Relaxed point defects in BrICu2 (I-42d)

Each is one defect in a periodic cell, named by the atoms that it adds and removes. Nearby atoms may have rearranged, and its site needn't be the most stable one. Unless it was free, the lattice is the bulk crystal's, which may come from another functional.

One interstitial H atom (Br12Cu24HI12, charge +1), loosely relaxed in HSE06:
49
Lattice="2.8904 -8.6711 -5.8426 2.8904 8.6711 -5.8426 8.6711 -2.8904 5.8426" pbc="T T T"
H 5.802 -0.005 -9.437
Br 5.762 2.859 -8.795
Br 5.8 -2.859 -8.67
I 8.656 -0.078 -8.744
Cu 4.355 -4.313 -7.231
Cu 4.334 1.626 -7.184
Cu 7.299 -1.594 -7.143
I 11.5 -0.048 -5.888
Br 8.633 2.872 -5.854
Br 2.904 -2.893 -5.844
I 5.823 0.042 -5.813
Br 2.916 2.98 -5.777
I 5.617 -5.955 -5.692
Br 8.674 -2.979 -5.718
Cu 4.277 -1.446 -4.425
Cu 3.913 -7.623 -4.309
Cu 7.214 -4.448 -4.347
Cu 13.462 -3.959 -4.279
Cu 9.966 -1.416 -4.326
Cu 7.301 1.488 -4.291
Cu 4.297 4.389 -4.29
Br 2.966 0.059 -2.977
Br 8.677 -5.79 -2.902
I 5.776 -2.876 -2.914
I 11.608 -2.82 -2.864
Br 8.702 0.069 -2.841
I 5.798 2.938 -2.8
Cu 9.993 -10.123 -1.665
Cu 1.587 -1.463 -1.715
Cu 7.193 -7.118 -1.469
Cu 4.329 -4.434 -1.485
Cu 10.141 -4.435 -1.467
Cu 7.215 -1.327 -1.458
Cu 4.301 1.398 -1.391
Cu 10.135 1.457 -1.382
Cu 7.317 4.444 -1.369
I 2.881 -2.884 -0.03
I 8.702 -2.869 -0.04
Br 5.847 0.089 0.023
I 8.871 3.093 0.155
Cu 10.204 -7.281 1.379
Cu 7.137 -4.338 1.369
Cu 4.455 -1.403 1.363
Cu 10.221 -1.429 1.431
Cu 7.225 1.579 1.423
I 8.658 -5.822 2.82
Br 5.733 -2.918 2.827
I 8.698 0.042 2.873
Br 8.678 -2.909 5.439

One interstitial H atom (Br12Cu24HI12, atomic moments summing to 0.9 μB), relaxed in HSE06:
49
Lattice="2.8904 -8.6711 -5.8426 2.8904 8.6711 -5.8426 8.6711 -2.8904 5.8426" pbc="T T T"
Br 5.784 -2.849 -8.708
I 8.672 0.048 -8.685
Cu 4.439 1.582 -7.347
Cu 4.364 -4.185 -7.215
Cu 7.22 -1.487 -7.246
Br 2.945 -8.625 -5.811
I 5.835 -5.699 -5.766
Br 8.638 -2.882 -5.817
I 5.707 -0.02 -5.807
Br 3.059 2.928 -5.797
I 5.785 5.786 -5.797
Br 2.943 -2.882 -5.708
Cu 10.103 -1.477 -4.48
Cu 7.25 1.505 -4.472
Cu 4.293 -7.177 -4.359
Cu 13.198 -4.192 -4.262
Cu 7.382 -4.331 -4.199
Cu 4.253 -1.404 -4.166
Cu 4.305 4.391 -4.24
Br 8.669 0.006 -3.133
Br 8.805 -5.853 -2.976
Br 2.976 -5.695 -2.889
I 11.551 -2.83 -2.854
Br 2.746 0.013 -2.92
I 5.784 2.839 -2.854
I 5.952 -2.744 -2.771
I 11.443 2.726 -2.726
Cu 7.329 -7.045 -1.487
Cu 10.213 -4.571 -1.504
Cu 1.421 -1.406 -1.473
Cu 4.156 1.342 -1.506
Cu 7.154 4.503 -1.489
Cu 10.149 -10.211 -1.449
Cu 4.43 -4.314 -1.442
Cu 7.554 -1.168 -1.17
Cu 9.799 1.11 -1.189
H 8.662 -0.014 -0.384
I 8.732 -8.631 -0.005
Br 5.804 -5.777 -0.006
Br 5.624 -0.015 -0.003
I 8.699 -3.175 0.09
I 8.692 3.132 0.062
Cu 9.618 -0.906 0.73
Cu 7.726 0.882 0.758
Cu 10.174 -7.18 1.554
Cu 7.079 -4.485 1.64
Cu 4.374 -1.445 1.559
Br 5.795 -2.867 2.951
I 8.737 0.015 2.983

One interstitial H atom (Br12Cu24HI12, charge -1), loosely relaxed in HSE06:
49
Lattice="2.8904 -8.6711 -5.8426 2.8904 8.6711 -5.8426 8.6711 -2.8904 5.8426" pbc="T T T"
Br 5.788 -2.825 -8.705
I 8.64 0.067 -8.627
Cu 4.41 1.643 -7.356
Cu 4.341 -4.21 -7.268
Cu 7.195 -1.487 -7.194
Br 2.963 -8.621 -5.805
I 5.836 -5.659 -5.757
Br 8.632 -2.892 -5.825
I 5.66 -0.001 -5.822
I 5.78 5.787 -5.766
Br 2.983 -2.891 -5.706
Br 3.101 2.907 -5.733
Cu 10.098 -1.434 -4.526
Cu 7.232 1.525 -4.531
Cu 4.314 -7.17 -4.365
Cu 7.376 -4.302 -4.157
Cu 13.18 -4.146 -4.236
Cu 4.316 4.38 -4.201
Cu 4.26 -1.389 -4.143
Br 8.71 0.093 -3.303
Br 8.802 -5.844 -2.976
Br 2.985 -5.674 -2.899
I 11.518 -2.776 -2.85
Br 2.766 0.012 -2.872
Br 8.694 5.788 -2.883
I 5.807 2.825 -2.832
I 5.995 -2.673 -2.73
I 11.454 2.673 -2.673
Cu 10.23 -10.206 -1.52
Cu 7.35 -7.035 -1.463
Cu 10.225 -4.569 -1.516
Cu 4.421 -4.252 -1.474
Cu 1.422 -1.428 -1.476
Cu 4.172 1.351 -1.465
Cu 7.177 4.487 -1.471
Cu 9.767 1.112 -1.166
Cu 7.445 -1.357 -0.929
H 8.616 -0.111 -0.618
I 8.796 -8.643 -0.059
Br 5.789 -5.734 -0.052
Br 5.523 0.039 0.125
I 8.683 3.167 0.109
I 8.784 -3.328 0.223
Cu 9.572 -0.92 0.549
Cu 7.779 0.815 0.559
Cu 10.16 -7.157 1.534
Cu 4.332 -1.456 1.632
Cu 7.062 -4.565 1.692
I 8.771 0.017 2.902
